Relaxed point defects in GeIrSe (P21)

Each is one defect in a periodic cell, named by the atoms that it adds and removes. Nearby atoms may have rearranged, and its site needn't be the most stable one. Unless it was free, the lattice is the bulk crystal's, which may come from another functional.

One interstitial Se atom (Ge24Ir24Se25, charge +2), relaxed in r2SCAN:
73
Lattice="1.075 0 11.4578 8.7131 -6.1298 -5.7213 8.7131 6.1298 -5.7213" pbc="T T T"
Ge 13.879 0.013 -8.225
Se 10.971 1.586 -6.069
Se 10.87 -4.578 -6.045
Ir 13.313 0.832 -5.982
Ir 10.186 -2.222 -5.449
Se 12.434 -1.407 -5.415
Ir 10.345 3.919 -5.44
Ge 9.271 -0.001 -4.956
Ge 15.552 0.014 -4.986
Se 6.836 -4.56 -3.586
Se 13.005 1.526 -3.572
Se 6.819 1.57 -3.556
Ge 9.719 -3.124 -3.253
Ge 9.757 3.022 -3.24
Ir 5.886 3.96 -3.203
Ir 12.013 -2.25 -3.097
Ir 5.899 -2.206 -3.09
Ir 12.055 3.889 -3.086
Ir 8.99 -5.306 -2.586
Ir 9.016 0.847 -2.601
Ir 15.198 0.836 -2.611
Ge 11.312 -0.055 -2.443
Ge 5.129 -0.037 -2.437
Ge 17.493 -0.042 -2.428
Se 14.26 -1.519 -2.157
Se 8.082 -1.518 -2.126
Se 8.038 4.57 -2.104
Ge 4.738 3.12 -1.331
Ge 5.621 -3.082 -0.733
Ge 11.743 -3.07 -0.747
Ge 11.804 3.027 -0.72
Se 14.589 1.583 -0.351
Se 8.438 -4.539 -0.341
Se 8.501 1.573 -0.334
Ir 10.794 0.834 -0.239
Ir 4.566 0.894 -0.191
Ir 16.913 0.85 -0.242
Ir 13.931 -2.202 0.239
Ir 7.778 -2.215 0.268
Se 16.287 -1.473 0.319
Ir 8.022 3.927 0.289
Se 3.973 -1.483 0.38
Se 10.121 -1.482 0.365
Se 10.267 4.661 0.408
Se 5.915 3.022 0.644
Ge 12.956 0.009 0.748
Ge 0.564 -0.043 0.78
Ge 6.81 -0.036 0.822
Se 10.429 -4.575 2.164
Se 10.475 1.548 2.168
Ge 13.153 -3.088 2.274
Se 4.173 1.464 2.297
Ge 7.208 -3.116 2.464
Ge 13.4 3.03 2.48
Ir 9.484 -2.212 2.618
Ir 9.578 3.913 2.665
Ge 7.393 2.978 2.756
Ir 12.65 0.859 3.126
Ir 6.468 0.803 3.181
Ge 2.539 -0.107 3.324
Ge 8.772 -0.044 3.315
Se 5.528 -1.543 3.598
Se 11.639 -1.489 3.58
Se 11.753 4.617 3.623
Ge 9.147 -3.069 4.973
Ge 9.263 3.044 5.059
Se 5.871 1.573 5.415
Ir 2.064 0.864 5.505
Ir 8.209 0.858 5.511
Ir 5.238 -2.219 6.004
Se 7.559 -1.477 6.102
Ge 4.231 -0.016 6.488
Ir 3.905 0.861 8.864

One interstitial Se atom (Ge24Ir24Se25, charge +4), loosely relaxed in r2SCAN:
73
Lattice="1.075 0 11.4578 8.7131 -6.1298 -5.7213 8.7131 6.1298 -5.7213" pbc="T T T"
Ge 13.732 0.043 -8.469
Ge 14.999 -0.577 -6.264
Ir 13.174 0.889 -6.08
Se 10.891 1.601 -6.085
Se 10.956 -4.539 -6.046
Ir 10.278 -2.222 -5.448
Ir 10.328 3.924 -5.439
Se 12.578 -1.496 -5.345
Ge 9.28 -0.027 -4.957
Se 16.397 0.125 -4.366
Se 6.836 -4.543 -3.579
Se 13.014 1.536 -3.636
Se 6.828 1.556 -3.549
Ge 9.865 2.947 -3.283
Ge 9.75 -3.093 -3.242
Ir 5.897 -2.202 -3.097
Ir 12.052 -2.22 -3.071
Ir 5.901 3.943 -3.078
Ir 12.087 3.915 -3.095
Ir 8.991 -5.291 -2.567
Ir 9.014 0.859 -2.589
Ir 15.097 0.908 -2.526
Ge 5.156 -0.035 -2.427
Ge 11.313 -0.033 -2.444
Ge 17.755 -0.062 -2.227
Se 8.178 4.585 -2.202
Se 8.072 -1.5 -2.122
Se 14.233 -1.498 -2.115
Ge 5.548 -3.039 -0.751
Ge 5.504 2.983 -0.773
Ge 11.802 3.029 -0.751
Ge 11.771 -3.057 -0.706
Se 8.55 -4.391 -0.386
Se 8.394 1.604 -0.333
Se 14.589 1.608 -0.316
Ir 4.586 0.834 -0.204
Ir 10.731 0.868 -0.242
Ir 16.942 0.863 -0.206
Ir 7.755 -2.213 0.288
Ir 13.943 -2.2 0.285
Ir 7.872 3.944 0.325
Se 3.952 -1.474 0.379
Se 10.101 -1.464 0.387
Se 16.281 -1.481 0.378
Se 10.259 4.601 0.411
Ge 12.887 -0.01 0.705
Ge 0.625 -0.001 0.763
Ge 6.74 -0.007 0.8
Se 10.513 -4.553 2.203
Se 10.421 1.538 2.154
Se 4.27 1.553 2.192
Ge 13.372 -3.085 2.479
Ge 7.177 -3.016 2.55
Ge 13.384 3.048 2.472
Ir 9.498 -2.209 2.644
Ge 7.285 3.02 2.56
Ir 9.598 3.874 2.683
Ir 12.594 0.873 3.103
Ir 6.468 0.866 3.151
Ge 2.618 -0.045 3.315
Ge 8.757 -0.031 3.306
Se 5.522 -1.476 3.624
Se 11.672 -1.508 3.605
Se 11.762 4.614 3.633
Ge 9.19 -3.052 5.009
Ge 9.232 3.045 5.046
Se 5.873 1.599 5.406
Ir 2.071 0.856 5.52
Ir 8.204 0.864 5.514
Ir 5.237 -2.2 6.002
Se 7.566 -1.467 6.105
Ge 4.262 0.008 6.521
Ir 3.961 0.868 8.882

One interstitial Se atom (Ge24Ir24Se25, charge -2), loosely relaxed in r2SCAN:
73
Lattice="1.075 0 11.4578 8.7131 -6.1298 -5.7213 8.7131 6.1298 -5.7213" pbc="T T T"
Ge 13.772 -0.05 -8.27
Se 10.941 -4.548 -6.084
Ir 13.233 0.842 -6.012
Se 10.922 1.568 -6.037
Ge 15.344 -0.214 -5.815
Ir 10.272 -2.215 -5.471
Se 12.611 -1.507 -5.375
Ir 10.362 3.896 -5.437
Ge 9.274 -0.03 -4.971
Se 16.374 0.548 -3.908
Se 6.803 1.535 -3.558
Se 6.816 -4.581 -3.534
Se 12.956 1.557 -3.549
Ge 9.789 -3.108 -3.279
Ge 9.785 2.967 -3.279
Ir 5.823 3.902 -3.173
Ir 5.899 -2.225 -3.062
Ir 12.049 -2.2 -3.093
Ir 12.04 3.907 -3.048
Ir 9.107 -5.294 -2.726
Ir 9.012 0.807 -2.615
Ge 5.159 -0.049 -2.427
Ge 11.308 -0.027 -2.421
Se 8.128 4.563 -2.383
Ir 14.887 1.095 -2.231
Se 8.088 -1.543 -2.124
Se 14.225 -1.455 -2.123
Ge 17.76 -0.202 -2.15
Ge 5.479 2.997 -0.838
Ge 5.55 -3.07 -0.707
Ge 11.737 -3.083 -0.731
Se 8.41 -4.527 -0.561
Ge 11.686 3.11 -0.649
Se 8.377 1.515 -0.378
Ir 4.567 0.828 -0.226
Ir 10.726 0.841 -0.208
Ir 16.904 0.845 -0.185
Ir 7.603 3.768 -0.069
Se 14.494 1.623 -0.047
Ir 7.715 -2.233 0.289
Ir 13.893 -2.207 0.26
Se 16.246 -1.501 0.337
Se 3.957 -1.49 0.416
Se 10.068 -1.512 0.387
Se 9.99 4.594 0.443
Ge 0.621 -0.039 0.703
Ge 6.741 -0.017 0.773
Ge 12.857 -0.037 0.796
Se 10.51 -4.616 2.206
Se 10.425 1.518 2.204
Se 4.302 1.581 2.162
Ge 7.39 3.075 2.274
Ge 13.344 -3.101 2.454
Ge 7.118 -2.986 2.599
Ge 13.385 3.024 2.554
Ir 9.463 -2.23 2.656
Ir 9.651 3.77 2.862
Ir 6.497 0.927 3.106
Ir 12.594 0.828 3.156
Ge 2.622 -0.033 3.305
Ge 8.737 -0.037 3.301
Se 11.656 -1.528 3.593
Se 11.862 4.606 3.644
Se 5.455 -1.426 3.684
Ge 9.166 -3.083 5.016
Ge 9.26 2.999 5.093
Se 5.854 1.612 5.358
Ir 2.026 0.844 5.505
Ir 8.186 0.842 5.52
Ir 5.173 -2.178 6.086
Se 7.526 -1.491 6.114
Ge 4.174 0.011 6.491
Ir 3.986 0.859 8.863

One interstitial Se atom (Ge24Ir24Se25, charge -4), loosely relaxed in r2SCAN:
73
Lattice="1.075 0 11.4578 8.7131 -6.1298 -5.7213 8.7131 6.1298 -5.7213" pbc="T T T"
Ge 13.748 -0.036 -8.312
Se 10.954 -4.531 -6.06
Ir 13.251 0.865 -6.054
Ge 15.479 -0.003 -6.042
Se 10.934 1.57 -6.035
Ir 10.286 -2.203 -5.476
Ir 10.376 3.901 -5.454
Se 12.649 -1.473 -5.34
Ge 9.284 -0.022 -4.968
Se 16.046 -0.21 -3.836
Se 6.712 -4.56 -3.561
Se 6.802 1.552 -3.55
Se 12.956 1.571 -3.561
Ge 9.758 -3.161 -3.312
Ge 9.798 2.969 -3.296
Ir 5.81 3.909 -3.175
Ir 5.884 -2.206 -3.055
Ir 12 -2.222 -3.065
Ir 12.025 3.935 -3.024
Ir 8.998 -5.349 -2.9
Ir 9.012 0.815 -2.619
Ge 5.168 -0.028 -2.407
Ge 11.297 -0.03 -2.42
Se 8.133 4.573 -2.448
Ir 14.902 1.073 -2.288
Ge 17.807 -0.113 -2.183
Se 8.09 -1.546 -2.124
Se 14.125 -1.495 -2.04
Ge 5.497 3.04 -0.818
Ge 5.57 -3.052 -0.705
Ge 11.752 -3.122 -0.693
Ge 11.705 3.12 -0.644
Se 8.534 -4.506 -0.534
Se 8.386 1.546 -0.386
Ir 10.73 0.848 -0.215
Ir 4.58 0.854 -0.209
Ir 16.878 0.858 -0.214
Se 14.493 1.641 -0.099
Ir 7.657 3.819 -0.14
Ir 7.724 -2.23 0.295
Ir 13.869 -2.205 0.306
Se 16.237 -1.488 0.318
Se 3.965 -1.472 0.438
Se 10.076 -1.509 0.4
Se 10.046 4.606 0.455
Ge 0.603 -0.05 0.632
Ge 6.744 -0.005 0.78
Ge 12.854 -0.017 0.786
Se 10.416 1.532 2.204
Se 4.267 1.564 2.191
Ge 7.431 3.08 2.25
Se 10.449 -4.59 2.291
Ge 13.338 -3.097 2.488
Ge 13.386 3.028 2.543
Ge 7.123 -3.047 2.562
Ir 9.453 -2.218 2.684
Ir 9.687 3.784 2.873
Ir 12.579 0.841 3.149
Ir 6.496 0.951 3.111
Ge 8.727 -0.025 3.303
Ge 2.48 -0.019 3.41
Se 11.653 -1.513 3.604
Se 5.469 -1.426 3.671
Ge 9.164 -3.073 5.029
Ge 9.264 3.024 5.092
Se 5.873 1.617 5.379
Ir 8.205 0.86 5.524
Ir 2.203 0.798 5.648
Ir 5.198 -2.176 6.087
Se 7.544 -1.474 6.122
Ge 4.256 0.009 6.545
Ir 3.99 0.865 8.901
Se 3.17 -1.515 9.366

One interstitial Se atom (Ge24Ir24Se25, charge +3, atomic moments summing to 0.8 μB), loosely relaxed in r2SCAN:
73
Lattice="1.075 0 11.4578 8.7131 -6.1298 -5.7213 8.7131 6.1298 -5.7213" pbc="T T T"
Ge 13.734 -0.034 -8.4
Ge 15.322 -0.096 -6.222
Se 10.968 -4.527 -6.066
Ir 13.191 0.872 -6.068
Se 10.897 1.592 -6.077
Ir 10.301 -2.206 -5.466
Se 12.629 -1.475 -5.364
Ir 10.325 3.915 -5.447
Ge 9.284 -0.022 -4.965
Se 16.402 0.043 -4.133
Se 6.824 -4.554 -3.573
Se 6.824 1.549 -3.56
Se 13.003 1.526 -3.62
Ge 9.769 -3.081 -3.274
Ge 9.847 2.96 -3.277
Ir 5.891 -2.203 -3.096
Ir 12.055 -2.209 -3.089
Ir 5.891 3.906 -3.11
Ir 12.082 3.909 -3.097
Ir 9.057 -5.273 -2.656
Ir 9.006 0.858 -2.592
Ge 5.16 -0.028 -2.43
Ge 11.304 -0.031 -2.45
Ir 15.04 0.886 -2.442
Ge 17.868 -0.077 -2.151
Se 8.134 4.585 -2.214
Se 8.071 -1.508 -2.128
Se 14.208 -1.51 -2.089
Ge 11.751 -3.067 -0.719
Ge 5.526 -3.025 -0.745
Ge 11.785 3.035 -0.747
Ge 5.552 3.05 -0.74
Se 8.486 -4.432 -0.467
Se 8.38 1.602 -0.337
Se 14.565 1.608 -0.252
Ir 4.591 0.855 -0.219
Ir 10.722 0.862 -0.243
Ir 16.935 0.858 -0.203
Ir 7.734 -2.228 0.279
Ir 13.926 -2.215 0.283
Ir 7.798 3.951 0.31
Se 3.941 -1.463 0.376
Se 10.082 -1.481 0.375
Se 16.273 -1.495 0.363
Se 10.206 4.602 0.386
Ge 0.641 -0.005 0.741
Ge 12.876 -0.025 0.729
Ge 6.734 -0.012 0.787
Se 10.513 -4.558 2.182
Se 10.421 1.525 2.152
Se 4.282 1.562 2.176
Ge 7.164 -3.056 2.546
Ge 13.379 -3.096 2.483
Ge 7.263 3.013 2.532
Ge 13.393 3.024 2.477
Ir 9.486 -2.227 2.636
Ir 9.608 3.859 2.676
Ir 6.466 0.859 3.143
Ir 12.595 0.856 3.114
Ge 2.628 -0.04 3.292
Ge 8.748 -0.047 3.299
Se 5.519 -1.489 3.624
Se 11.668 -1.517 3.593
Se 11.773 4.598 3.626
Ge 9.193 -3.053 5.013
Ge 9.228 3.033 5.034
Se 5.863 1.59 5.397
Ir 2.042 0.844 5.503
Ir 8.2 0.852 5.507
Ir 5.221 -2.197 6.013
Se 7.558 -1.474 6.103
Ge 4.234 0.004 6.503
Ir 3.962 0.865 8.868

One interstitial Se atom (Ge24Ir24Se25, charge +1, atomic moments summing to 0.8 μB), loosely relaxed in r2SCAN:
73
Lattice="1.075 0 11.4578 8.7131 -6.1298 -5.7213 8.7131 6.1298 -5.7213" pbc="T T T"
Ge 13.856 -0.029 -8.187
Se 10.842 -4.607 -6.078
Se 10.953 1.561 -6.071
Ir 13.304 0.85 -5.982
Ir 10.198 -2.244 -5.465
Se 12.457 -1.423 -5.432
Ir 10.311 3.883 -5.448
Ge 9.271 -0.023 -4.962
Ge 15.566 0.112 -5
Se 6.822 -4.589 -3.578
Se 6.809 1.527 -3.562
Se 12.987 1.519 -3.566
Ge 9.725 -3.113 -3.26
Ge 9.75 3.016 -3.24
Ir 5.899 -2.241 -3.109
Ir 12.005 -2.229 -3.099
Ir 5.863 3.906 -3.123
Ir 12.043 3.879 -3.083
Ir 9.005 -5.291 -2.619
Ir 9.003 0.844 -2.602
Ir 15.183 0.844 -2.607
Ge 5.093 -0.098 -2.467
Ge 11.29 -0.052 -2.435
Ge 17.475 -0.043 -2.432
Se 8.079 4.618 -2.154
Se 8.072 -1.512 -2.14
Se 14.231 -1.51 -2.065
Ge 5.091 2.845 -1.125
Ge 5.608 -3.085 -0.736
Ge 11.758 -3.051 -0.742
Ge 11.814 3.018 -0.724
Se 8.478 -4.474 -0.377
Se 8.441 1.653 -0.356
Ir 4.453 0.739 -0.282
Se 14.576 1.57 -0.344
Ir 10.757 0.846 -0.231
Ir 16.897 0.831 -0.235
Ir 8.137 4.137 0.196
Ir 7.768 -2.189 0.253
Ir 13.914 -2.206 0.302
Se 3.934 -1.561 0.382
Se 10.106 -1.468 0.363
Se 16.261 -1.487 0.379
Se 10.377 4.66 0.424
Ge 6.727 0.012 0.734
Ge 0.562 -0.052 0.753
Ge 12.92 -0.001 0.76
Se 6.014 3.591 0.89
Se 10.416 -4.582 2.151
Se 4.224 1.478 2.16
Se 10.447 1.54 2.171
Ge 7.198 -3.108 2.447
Ge 13.241 -3.117 2.389
Ge 13.392 3.011 2.463
Ir 9.481 -2.218 2.613
Ir 9.545 3.908 2.674
Ge 7.378 2.962 2.815
Ir 12.634 0.847 3.124
Ir 6.448 0.807 3.152
Ge 2.575 -0.067 3.284
Ge 8.743 -0.056 3.291
Se 5.521 -1.545 3.585
Se 11.655 -1.521 3.579
Se 11.738 4.589 3.608
Ge 9.151 -3.091 4.962
Ge 9.238 3.03 5.078
Se 5.852 1.569 5.407
Ir 8.195 0.841 5.501
Ir 2.081 0.881 5.481
Ir 5.253 -2.236 5.988
Se 7.571 -1.499 6.088
Ge 4.246 -0.025 6.478
Ir 3.878 0.815 8.836

One interstitial Se atom (Ge24Ir24Se25, charge -1, atomic moments summing to 0.9 μB), loosely relaxed in r2SCAN:
73
Lattice="1.075 0 11.4578 8.7131 -6.1298 -5.7213 8.7131 6.1298 -5.7213" pbc="T T T"
Ge 13.775 -0.049 -8.271
Se 10.948 -4.546 -6.081
Ir 13.23 0.841 -6.014
Se 10.919 1.57 -6.04
Ge 15.354 -0.21 -5.82
Ir 10.281 -2.214 -5.471
Ir 10.336 3.897 -5.452
Se 12.62 -1.508 -5.37
Ge 9.276 -0.028 -4.97
Se 16.359 0.574 -3.913
Se 6.809 1.536 -3.56
Se 12.954 1.555 -3.558
Se 6.816 -4.582 -3.537
Ge 9.781 -3.108 -3.283
Ge 9.786 2.967 -3.279
Ir 5.849 3.9 -3.153
Ir 5.889 -2.222 -3.065
Ir 12.045 -2.208 -3.093
Ir 12.041 3.906 -3.065
Ir 9.105 -5.297 -2.719
Ir 9.007 0.814 -2.606
Ge 5.157 -0.045 -2.428
Ge 11.303 -0.033 -2.433
Se 8.124 4.56 -2.326
Ge 17.768 -0.167 -2.175
Ir 14.878 1.09 -2.228
Se 8.079 -1.539 -2.124
Se 14.207 -1.457 -2.11
Ge 5.527 3.002 -0.813
Ge 5.546 -3.069 -0.712
Ge 11.737 -3.082 -0.728
Ge 11.722 3.075 -0.679
Se 8.411 -4.52 -0.563
Se 8.397 1.509 -0.349
Ir 4.577 0.832 -0.224
Ir 10.737 0.827 -0.219
Ir 16.909 0.844 -0.19
Se 14.502 1.62 -0.041
Ir 7.684 3.783 0.038
Ir 7.714 -2.232 0.285
Ir 13.899 -2.213 0.271
Se 16.25 -1.501 0.342
Se 3.941 -1.488 0.401
Se 10.068 -1.514 0.384
Se 10.056 4.603 0.399
Ge 0.617 -0.033 0.705
Ge 6.738 -0.025 0.781
Ge 12.862 -0.044 0.8
Se 10.516 -4.604 2.197
Se 10.423 1.513 2.18
Se 4.286 1.572 2.165
Ge 7.296 3.053 2.364
Ge 13.359 -3.1 2.466
Ge 13.376 3.022 2.545
Ge 7.121 -2.992 2.595
Ir 9.466 -2.232 2.655
Ir 9.596 3.801 2.754
Ir 6.472 0.906 3.126
Ir 12.589 0.828 3.157
Ge 2.619 -0.036 3.295
Ge 8.734 -0.042 3.299
Se 11.659 -1.529 3.594
Se 11.805 4.601 3.63
Se 5.458 -1.434 3.678
Ge 9.171 -3.082 5.017
Ge 9.241 3.01 5.047
Se 5.851 1.605 5.378
Ir 2.026 0.843 5.499
Ir 8.186 0.842 5.51
Ir 5.18 -2.176 6.08
Se 7.532 -1.489 6.116
Ge 4.183 0.014 6.496
Ir 3.981 0.863 8.866

Ge in place of one Ir atom (Ge25Ir23Se24, charge +1), loosely relaxed in r2SCAN:
72
Lattice="1.075 0 11.4578 8.7131 -6.1298 -5.7213 8.7131 6.1298 -5.7213" pbc="T T T"
Ge 13.822 -0.048 -8.174
Se 10.965 -4.508 -6.059
Se 10.954 1.594 -6.075
Ir 13.293 0.864 -5.971
Ir 10.307 -2.171 -5.472
Ir 10.316 3.911 -5.469
Se 12.651 -1.467 -5.368
Ge 9.293 0.027 -4.979
Ge 15.463 -0.017 -5.001
Se 6.685 -4.543 -3.612
Se 6.796 1.556 -3.572
Se 12.991 1.569 -3.572
Ge 9.724 -2.865 -3.25
Ge 9.729 3.067 -3.238
Ir 5.849 -2.193 -3.112
Ir 12.049 -2.173 -3.1
Ir 5.853 3.896 -3.099
Ir 12.035 3.93 -3.095
Ge 8.981 -5.11 -2.739
Ir 8.993 0.883 -2.605
Ir 15.187 0.861 -2.613
Ge 17.463 -0.029 -2.472
Ge 5.119 -0.024 -2.439
Ge 11.302 0.004 -2.442
Se 14.245 -1.506 -2.128
Se 8.026 -1.446 -2.14
Se 7.987 4.553 -2.098
Ge 5.589 -3.064 -0.739
Ge 11.764 -3.054 -0.72
Ge 5.575 3.051 -0.721
Ge 11.747 3.062 -0.716
Se 8.432 -4.56 -0.409
Se 14.568 1.592 -0.357
Se 8.401 1.576 -0.331
Ir 4.566 0.852 -0.228
Ir 10.743 0.86 -0.237
Ir 16.92 0.871 -0.239
Ir 7.76 -2.198 0.244
Ir 13.922 -2.204 0.273
Ir 7.756 3.898 0.281
Se 3.941 -1.486 0.361
Se 10.103 -1.48 0.358
Se 16.264 -1.484 0.377
Se 10.104 4.652 0.364
Ge 0.568 -0.062 0.466
Ge 6.749 -0.011 0.765
Ge 12.912 -0.004 0.751
Se 10.439 -4.569 2.172
Se 4.272 1.573 2.158
Se 10.426 1.558 2.161
Ge 7.221 -3.105 2.434
Ge 13.353 -3.097 2.47
Ge 7.203 3.027 2.481
Ge 13.365 3.027 2.459
Ir 9.502 -2.205 2.62
Ir 9.498 3.917 2.628
Ir 6.46 0.854 3.128
Ir 12.613 0.86 3.12
Ge 8.752 -0.03 3.281
Ge 2.765 -0.052 3.43
Se 5.538 -1.522 3.582
Se 11.69 -1.501 3.576
Se 11.694 4.607 3.576
Ge 9.196 -3.039 4.987
Ge 9.195 3.055 4.993
Se 5.864 1.592 5.388
Ir 2.12 0.85 5.509
Ir 8.197 0.859 5.488
Ir 5.215 -2.211 5.983
Se 7.551 -1.47 6.086
Ge 4.242 -0.01 6.502
Ir 3.907 0.863 8.864

Ge in place of one Ir atom (Ge25Ir23Se24, charge +3), loosely relaxed in r2SCAN:
72
Lattice="1.075 0 11.4578 8.7131 -6.1298 -5.7213 8.7131 6.1298 -5.7213" pbc="T T T"
Ge 13.848 -0.025 -8.165
Se 10.926 -4.555 -6.101
Se 10.989 1.638 -6.115
Ir 13.294 0.871 -5.952
Ge 10.395 -2.044 -5.584
Ir 10.305 3.934 -5.466
Se 12.697 -1.477 -5.302
Ge 15.466 -0.016 -4.97
Ge 9.249 0.325 -4.981
Se 6.816 -4.572 -3.557
Se 6.796 1.561 -3.559
Se 12.979 1.554 -3.56
Ge 9.757 3.061 -3.24
Ir 5.892 -2.213 -3.109
Ir 5.881 3.923 -3.101
Ir 12.047 3.918 -3.098
Ge 9.888 -3.137 -2.954
Ir 12.059 -2.244 -3.009
Ir 9.003 -5.283 -2.585
Ir 9.022 0.858 -2.61
Ir 15.169 0.851 -2.604
Ge 5.12 -0.041 -2.441
Ge 11.337 -0.041 -2.41
Ge 17.453 -0.048 -2.449
Se 8.075 -1.517 -2.147
Se 14.277 -1.515 -2.131
Se 8.066 4.619 -2.138
Ge 5.582 -3.067 -0.745
Ge 5.601 3.057 -0.741
Ge 11.752 3.063 -0.724
Ge 11.787 -3.09 -0.642
Se 8.41 1.592 -0.362
Se 8.4 -4.556 -0.322
Se 14.55 1.578 -0.345
Ir 16.896 0.847 -0.226
Ir 4.546 0.885 -0.241
Ir 10.74 0.859 -0.238
Ir 7.755 -2.207 0.265
Ir 13.966 -2.206 0.253
Ir 7.765 3.915 0.255
Se 3.938 -1.471 0.365
Se 10.092 -1.471 0.365
Se 16.286 -1.479 0.384
Se 10.105 4.641 0.36
Ge 6.735 -0.001 0.735
Ge 12.932 -0.009 0.729
Ge 0.561 -0.017 0.775
Se 10.443 1.571 2.149
Se 10.432 -4.587 2.157
Se 4.265 1.55 2.174
Ge 7.121 -3.094 2.404
Ge 13.396 -3.108 2.442
Ge 7.206 3.037 2.457
Ge 13.38 3.037 2.46
Ir 9.491 -2.192 2.615
Ir 9.506 3.921 2.618
Ir 6.46 0.862 3.109
Ir 12.63 0.865 3.088
Ge 8.748 0.004 3.236
Ge 2.587 -0.049 3.292
Se 11.719 -1.499 3.426
Se 5.512 -1.506 3.583
Se 11.694 4.622 3.581
Ge 8.854 -3.147 4.739
Ge 9.194 3.092 4.978
Se 5.865 1.592 5.367
Ir 2.031 0.847 5.496
Ir 8.194 0.872 5.467
Ir 5.23 -2.209 5.982
Se 7.57 -1.463 6.099
Ge 4.208 -0.02 6.466
Ir 3.905 0.867 8.839

Ge in place of one Ir atom (Ge25Ir23Se24, charge -1), relaxed in r2SCAN:
72
Lattice="1.075 0 11.4578 8.7131 -6.1298 -5.7213 8.7131 6.1298 -5.7213" pbc="T T T"
Ge 13.851 -0.027 -8.141
Se 10.958 -4.568 -6.101
Se 10.96 1.621 -6.088
Ir 13.275 0.846 -5.943
Ge 9.884 -2.057 -5.48
Ir 10.318 3.936 -5.464
Se 12.486 -1.521 -5.286
Ge 15.438 -0.017 -4.976
Ge 9.257 0.236 -4.975
Se 6.845 -4.562 -3.571
Se 12.982 1.535 -3.543
Se 6.813 1.577 -3.548
Ge 9.922 -3.089 -3.244
Ge 9.759 3.071 -3.248
Ir 5.901 -2.204 -3.111
Ir 5.882 3.931 -3.067
Ir 12.054 3.925 -3.093
Ir 12.149 -2.268 -2.887
Ir 9.046 -5.257 -2.619
Ir 9.029 0.893 -2.601
Ir 15.197 0.859 -2.608
Ge 11.326 -0.085 -2.386
Ge 5.149 -0.035 -2.429
Ge 17.478 -0.03 -2.443
Se 8.123 -1.527 -2.17
Se 14.367 -1.494 -2.108
Se 8.074 4.643 -2.125
Ge 5.594 -3.083 -0.736
Ge 5.533 3.112 -0.685
Ge 11.75 3.07 -0.727
Ge 11.802 -3.083 -0.64
Se 8.406 -4.542 -0.36
Se 8.403 1.602 -0.336
Se 14.562 1.593 -0.349
Ir 4.583 0.859 -0.231
Ir 10.744 0.873 -0.23
Ir 16.903 0.86 -0.244
Ir 7.76 -2.199 0.244
Ir 13.98 -2.198 0.298
Se 10.105 -1.466 0.35
Ir 7.755 3.925 0.274
Se 3.951 -1.482 0.364
Se 16.299 -1.463 0.405
Se 10.1 4.651 0.359
Ge 0.615 0.028 0.72
Ge 6.756 0.005 0.745
Ge 12.932 -0.008 0.744
Se 10.44 -4.566 2.161
Se 4.282 1.57 2.196
Se 10.445 1.572 2.161
Ge 7.179 -3.091 2.428
Ge 13.383 -3.093 2.476
Ge 13.4 3.029 2.465
Ge 7.231 3.052 2.486
Ir 9.469 -2.182 2.565
Ir 9.531 3.927 2.627
Ir 6.474 0.87 3.122
Ir 12.634 0.859 3.1
Ge 2.602 -0.025 3.289
Ge 8.754 -0.004 3.269
Se 11.683 -1.501 3.482
Se 5.528 -1.501 3.579
Se 11.718 4.616 3.583
Ge 9.04 -3.083 4.835
Ge 9.208 3.105 5
Se 5.846 1.6 5.38
Ir 2.034 0.859 5.503
Ir 8.192 0.909 5.478
Ir 5.209 -2.202 5.988
Se 7.549 -1.461 6.07
Ge 4.21 -0.001 6.471
Ir 3.933 0.848 8.834

Ge in place of one Ir atom (Ge25Ir23Se24, charge +2, atomic moments summing to 0.8 μB), loosely relaxed in r2SCAN:
72
Lattice="1.075 0 11.4578 8.7131 -6.1298 -5.7213 8.7131 6.1298 -5.7213" pbc="T T T"
Ge 13.846 -0.026 -8.164
Se 10.956 -4.571 -6.087
Se 10.977 1.641 -6.113
Ir 13.284 0.862 -5.954
Ge 10.254 -2.009 -5.636
Ir 10.31 3.939 -5.469
Se 12.629 -1.493 -5.328
Ge 15.449 -0.021 -4.97
Ge 9.273 0.274 -4.977
Se 6.818 -4.574 -3.558
Se 6.803 1.565 -3.563
Se 12.979 1.551 -3.561
Ge 9.757 3.064 -3.248
Ir 5.892 -2.214 -3.108
Ir 5.879 3.924 -3.1
Ir 12.051 3.919 -3.099
Ge 9.881 -3.134 -2.976
Ir 12.05 -2.241 -3.018
Ir 9.007 -5.28 -2.587
Ir 15.169 0.849 -2.602
Ir 9.019 0.874 -2.607
Ge 5.131 -0.041 -2.441
Ge 11.324 -0.038 -2.42
Ge 17.455 -0.043 -2.444
Se 8.076 -1.514 -2.147
Se 14.27 -1.516 -2.134
Se 8.064 4.621 -2.136
Ge 5.584 -3.076 -0.738
Ge 5.586 3.065 -0.733
Ge 11.753 3.064 -0.726
Ge 11.783 -3.088 -0.649
Se 8.396 -4.56 -0.322
Se 8.406 1.594 -0.35
Se 14.559 1.584 -0.347
Ir 16.9 0.848 -0.228
Ir 4.569 0.866 -0.244
Ir 10.74 0.862 -0.242
Ir 7.757 -2.211 0.264
Ir 13.961 -2.207 0.256
Ir 7.759 3.918 0.258
Se 3.944 -1.479 0.362
Se 10.091 -1.47 0.359
Se 16.283 -1.476 0.382
Se 10.101 4.642 0.36
Ge 6.745 -0.005 0.742
Ge 12.932 -0.003 0.724
Ge 0.579 -0.002 0.758
Se 10.439 1.572 2.148
Se 10.432 -4.584 2.161
Se 4.266 1.552 2.171
Ge 7.155 -3.099 2.431
Ge 13.399 -3.115 2.446
Ge 7.207 3.037 2.462
Ge 13.382 3.038 2.461
Ir 9.484 -2.194 2.603
Ir 9.506 3.923 2.621
Ir 6.461 0.861 3.113
Ir 12.629 0.866 3.088
Ge 8.75 -0.002 3.247
Ge 2.59 -0.046 3.292
Se 11.713 -1.49 3.41
Se 5.52 -1.51 3.581
Se 11.695 4.623 3.579
Ge 8.977 -3.123 4.822
Ge 9.198 3.091 4.985
Se 5.864 1.59 5.371
Ir 2.03 0.847 5.497
Ir 8.198 0.875 5.472
Ir 5.228 -2.208 5.983
Se 7.57 -1.468 6.094
Ge 4.209 -0.017 6.466
Ir 3.911 0.86 8.839
